Relaxed structures: Pnma MoO3(100) on Pnma Na2S5(011)

8 cells of MoO3(100) on 1 of Na2S5(011), with [010] along [100]; the film is strained by +2.7% and −0.8% in the plane and −1.6% along its normal. The learned potential PET-MAD placed the film on the substrate, for up to three pairs of terminations. DFT then relaxed up to 6 Å on each side of the interface, with the rest of the substrate held and the rest of the film rigid, and the same atoms of each slab alone.

The strained slab of Pnma MoO3(100) alone (48 Mo and 144 O atoms), relaxed in r2SCAN+rVV10:
192
Lattice="7.5733 0 0 0 15.488 0 0 0 33.6" pbc="T T F"
O 1.741 2.297 7.1
O 5.528 2.297 7.1
O 1.743 6.169 7.1
O 5.529 6.17 7.1
O 1.741 10.041 7.1
O 5.528 10.041 7.1
O 1.743 13.914 7.1
O 5.53 13.914 7.1
Mo 1.741 2.141 8.758
Mo 5.528 2.142 8.758
Mo 1.743 6.013 8.758
Mo 5.529 6.013 8.758
Mo 1.741 9.885 8.758
Mo 5.528 9.885 8.758
Mo 1.743 13.757 8.758
Mo 5.53 13.757 8.758
O 1.742 0.403 8.985
O 5.529 0.403 8.985
O 1.742 4.275 8.985
O 5.529 4.275 8.985
O 1.742 8.147 8.985
O 5.529 8.147 8.985
O 1.743 12.019 8.986
O 5.529 12.019 8.986
O 3.635 2.396 9.243
O 7.422 2.396 9.243
O 3.636 6.268 9.243
O 7.423 6.268 9.243
O 3.635 10.141 9.243
O 7.422 10.14 9.243
O 3.636 14.012 9.243
O 7.423 14.012 9.243
O 1.742 2.427 11.089
O 5.529 2.428 11.089
O 1.742 6.299 11.089
O 5.529 6.299 11.089
O 1.742 10.171 11.089
O 5.529 10.172 11.089
O 1.743 14.044 11.089
O 5.529 14.043 11.089
O 3.635 0.546 11.341
O 7.422 0.546 11.341
O 3.635 4.418 11.341
O 7.422 4.418 11.341
O 3.635 8.29 11.341
O 7.422 8.29 11.341
O 3.636 12.162 11.341
O 7.422 12.162 11.341
Mo 3.636 2.685 11.571
Mo 7.422 2.685 11.571
Mo 3.636 6.557 11.571
Mo 7.423 6.557 11.571
Mo 3.636 10.429 11.571
Mo 7.422 10.429 11.571
Mo 3.636 14.301 11.571
Mo 7.423 14.301 11.571
O 3.637 2.527 13.234
O 7.423 2.527 13.234
O 3.637 6.399 13.234
O 7.423 6.399 13.234
O 3.637 10.271 13.234
O 7.423 10.271 13.234
O 3.637 14.143 13.234
O 7.423 14.143 13.234
O 1.743 0.59 13.79
O 5.529 0.59 13.79
O 1.743 4.462 13.79
O 5.529 4.462 13.79
O 1.743 8.334 13.79
O 5.529 8.334 13.79
O 1.743 12.206 13.79
O 5.529 12.206 13.79
Mo 1.743 0.735 15.458
Mo 5.53 0.735 15.458
Mo 1.743 4.607 15.458
Mo 5.53 4.607 15.458
Mo 1.743 8.479 15.458
Mo 5.53 8.479 15.458
Mo 1.743 12.351 15.458
Mo 5.53 12.351 15.458
O 1.745 2.464 15.689
O 5.531 2.464 15.689
O 1.745 6.336 15.689
O 5.531 6.336 15.689
O 1.745 10.208 15.689
O 5.531 10.208 15.689
O 1.745 14.08 15.689
O 5.531 14.08 15.689
O 3.638 0.479 15.943
O 7.425 0.479 15.943
O 3.638 4.351 15.943
O 7.425 4.351 15.943
O 3.638 8.223 15.943
O 7.425 8.223 15.943
O 3.638 12.095 15.943
O 7.425 12.095 15.943
O 1.741 0.452 17.776
O 5.528 0.452 17.776
O 1.741 4.324 17.776
O 5.528 4.324 17.776
O 1.741 8.196 17.776
O 5.528 8.196 17.776
O 1.741 12.068 17.776
O 5.528 12.068 17.776
O 3.635 2.336 18.033
O 7.421 2.336 18.033
O 3.635 6.208 18.033
O 7.421 6.208 18.033
O 3.635 10.08 18.033
O 7.421 10.08 18.033
O 3.635 13.952 18.033
O 7.421 13.952 18.033
Mo 3.637 0.192 18.261
Mo 7.424 0.192 18.261
Mo 3.637 4.064 18.261
Mo 7.424 4.064 18.261
Mo 3.637 7.936 18.261
Mo 7.424 7.936 18.261
Mo 3.637 11.808 18.261
Mo 7.424 11.808 18.261
O 3.637 0.343 19.928
O 7.423 0.343 19.928
O 3.637 4.215 19.928
O 7.423 4.215 19.928
O 3.637 8.087 19.928
O 7.423 8.087 19.928
O 3.637 11.959 19.928
O 7.423 11.959 19.928
O 1.744 2.278 20.494
O 5.53 2.278 20.494
O 1.744 6.15 20.494
O 5.53 6.15 20.494
O 1.744 10.022 20.494
O 5.53 10.022 20.494
O 1.744 13.894 20.494
O 5.53 13.894 20.494
Mo 1.744 2.13 22.159
Mo 5.531 2.13 22.159
Mo 1.744 6.002 22.159
Mo 5.531 6.002 22.159
Mo 1.744 9.874 22.159
Mo 5.531 9.874 22.159
Mo 1.744 13.746 22.159
Mo 5.531 13.746 22.159
O 1.731 0.396 22.391
O 5.518 0.396 22.391
O 1.731 4.268 22.391
O 5.518 4.268 22.391
O 1.731 8.14 22.391
O 5.518 8.14 22.391
O 1.731 12.012 22.391
O 5.518 12.012 22.391
O 3.626 2.381 22.64
O 7.413 2.381 22.64
O 3.626 6.253 22.64
O 7.413 6.253 22.64
O 3.626 10.125 22.64
O 7.413 10.125 22.64
O 3.626 13.997 22.64
O 7.413 13.997 22.64
O 1.733 2.4 24.493
O 5.519 2.4 24.493
O 1.733 6.273 24.493
O 5.519 6.273 24.493
O 1.733 10.145 24.493
O 5.519 10.145 24.493
O 1.733 14.017 24.493
O 5.519 14.017 24.493
O 3.626 0.519 24.762
O 7.413 0.519 24.762
O 3.626 4.391 24.762
O 7.413 4.391 24.762
O 3.626 8.263 24.762
O 7.413 8.263 24.762
O 3.626 12.135 24.762
O 7.413 12.135 24.762
Mo 3.627 2.651 24.986
Mo 7.414 2.651 24.986
Mo 3.627 6.523 24.986
Mo 7.414 6.523 24.986
Mo 3.627 10.395 24.986
Mo 7.414 10.395 24.986
Mo 3.627 14.267 24.986
Mo 7.414 14.267 24.986
O 3.625 2.489 26.643
O 7.412 2.489 26.643
O 3.625 6.361 26.643
O 7.412 6.361 26.643
O 3.625 10.233 26.643
O 7.412 10.233 26.643
O 3.625 14.105 26.643
O 7.412 14.105 26.643
